Relaxed crystal structures

GdAlGeH (P3m1), relaxed in r2SCAN:
{"group": "P3m1", "cell": {"a": 4.207, "c": 4.332}, "sites": [["Gd", "1a", 0, 0, 0], ["Al", "1b", "1/3", "2/3", 0.4956], ["Ge", "1c", "2/3", "1/3", 0.5567], ["H", "1b", "1/3", "2/3", 0.0834]]}

LaAlSiH (I41md), relaxed in r2SCAN:
{"group": "I4_1md", "cell": {"a": 4.369, "c": 14.6}, "sites": [["La", "4a", 0, 0, 0], ["Si", "4a", 0, 0, 0.4176], ["Al", "4a", 0, 0, 0.5866], ["H", "4a", 0, 0, 0.834]]}

LaGaAlH (I41md), relaxed in r2SCAN:
{"group": "I4_1md", "cell": {"a": 4.359, "c": 15.084}, "sites": [["La", "4a", 0, 0, 0], ["Ga", "4a", 0, 0, 0.4172], ["Al", "4a", 0, 0, 0.5832], ["H", "4a", 0, 0, 0.8327]]}

La2Al3SiH2 (Imm2), relaxed in r2SCAN:
{"group": "Imm2", "cell": {"a": 4.301, "b": 4.455, "c": 15.047}, "sites": [["La", "2a", 0, 0, 0], ["La", "2b", 0, 0.5, 0.2539], ["Si", "2a", 0, 0, 0.4199], ["Al", "2a", 0, 0, 0.5846], ["Al", "2b", 0, 0.5, 0.6685], ["Al", "2b", 0, 0.5, 0.8379], ["H", "2a", 0, 0, 0.8361], ["H", "2b", 0, 0.5, 0.0827]]}

La4Al5Si3H4 (Pmm2), relaxed in r2SCAN:
{"group": "Pmm2", "cell": {"a": 4.328, "b": 4.431, "c": 14.792}, "sites": [["La", "1a", 0, 0, 0.007], ["La", "1b", 0, 0.5, 0.2534], ["La", "1d", 0.5, 0.5, 0.4985], ["La", "1c", 0.5, 0, 0.7568], ["Si", "1a", 0, 0, 0.4176], ["Si", "1d", 0.5, 0.5, 0.9255], ["Si", "1c", 0.5, 0, 0.1699], ["Al", "1a", 0, 0, 0.5852], ["Al", "1b", 0, 0.5, 0.6707], ["Al", "1b", 0, 0.5, 0.8432], ["Al", "1d", 0.5, 0.5, 0.092], ["Al", "1c", 0.5, 0, 0.3363], ["H", "1a", 0, 0, 0.8411], ["H", "1b", 0, 0.5, 0.088], ["H", "1d", 0.5, 0.5, 0.3345], ["H", "1c", 0.5, 0, 0.5834]]}

La4Al5Si3H4 (Pmm2), relaxed in PBE:
{"group": "Pmm2", "cell": {"a": 4.32, "b": 4.416, "c": 14.84}, "sites": [["La", "1a", 0, 0, 0.007], ["La", "1b", 0, 0.5, 0.2535], ["La", "1d", 0.5, 0.5, 0.4983], ["La", "1c", 0.5, 0, 0.757], ["Si", "1a", 0, 0, 0.4176], ["Si", "1d", 0.5, 0.5, 0.9252], ["Si", "1c", 0.5, 0, 0.1699], ["Al", "1a", 0, 0, 0.5851], ["Al", "1b", 0, 0.5, 0.6708], ["Al", "1b", 0, 0.5, 0.8428], ["Al", "1d", 0.5, 0.5, 0.0916], ["Al", "1c", 0.5, 0, 0.3361], ["H", "1a", 0, 0, 0.8409], ["H", "1b", 0, 0.5, 0.0878], ["H", "1d", 0.5, 0.5, 0.3342], ["H", "1c", 0.5, 0, 0.5836]]}

La4Al5Si3H4 (P1), relaxed in r2SCAN:
{"group": "P1", "cell": {"a": 4.345, "b": 4.454, "c": 14.789, "alpha": 90.12, "beta": 90, "gamma": 90.02}, "sites": [["La", "1a", 0, 0, 0.007], ["La", "1a", -0.0004, 0.5086, 0.2534], ["La", "1a", 0.4898, 0.5025, 0.4985], ["La", "1a", 0.4954, -0.0044, 0.7563], ["Si", "1a", 0.0008, -0.0131, 0.4179], ["Si", "1a", 0.4874, 0.5194, 0.9258], ["Si", "1a", 0.4819, -0.0052, 0.1699], ["Al", "1a", 0.9824, 0.0032, 0.5854], ["Al", "1a", 0.0103, 0.5053, 0.6708], ["Al", "1a", -0.0089, 0.4858, 0.8432], ["Al", "1a", 0.507, 0.4983, 0.0923], ["Al", "1a", 0.4991, 0.0134, 0.3364], ["H", "1a", -0.0082, 0.0741, 0.842], ["H", "1a", 0.929, 0.4989, 0.0891], ["H", "1a", 0.4985, 0.4231, 0.3352], ["H", "1a", 0.5574, 0.0035, 0.5844]]}

La2Al3SiH2 (P1), relaxed in r2SCAN:
{"group": "P1", "cell": {"a": 4.309, "b": 4.486, "c": 8.137, "alpha": 105.98, "beta": 105.41, "gamma": 90.06}, "sites": [["La", "1a", 0.2539, 0.7497, 0.5086], ["La", "1a", 0.995, 0, 0], ["Al", "1a", 0.5725, 0.5905, 0.1705], ["Al", "1a", 0.6828, 0.1734, 0.3375], ["Al", "1a", 0.8423, 0.3254, 0.677], ["Si", "1a", 0.4256, 0.4374, 0.8409], ["H", "1a", 0.1385, 0.5838, 0.1669], ["H", "1a", 0.8372, 0.9131, 0.6748]]}

La2Al3GeH2 (P1), relaxed in r2SCAN:
{"group": "P1", "cell": {"a": 4.341, "b": 4.492, "c": 8.169, "alpha": 105.82, "beta": 105.56, "gamma": 90.05}, "sites": [["La", "1a", 0.2539, 0.7497, 0.5086], ["La", "1a", 0.9962, 0.005, 0.0053], ["Al", "1a", 0.5761, 0.5956, 0.176], ["Al", "1a", 0.6857, 0.1766, 0.3399], ["Al", "1a", 0.8431, 0.3243, 0.6768], ["Ge", "1a", 0.4286, 0.444, 0.8444], ["H", "1a", 0.1471, 0.5879, 0.1698], ["H", "1a", 0.8396, 0.9186, 0.6791]]}
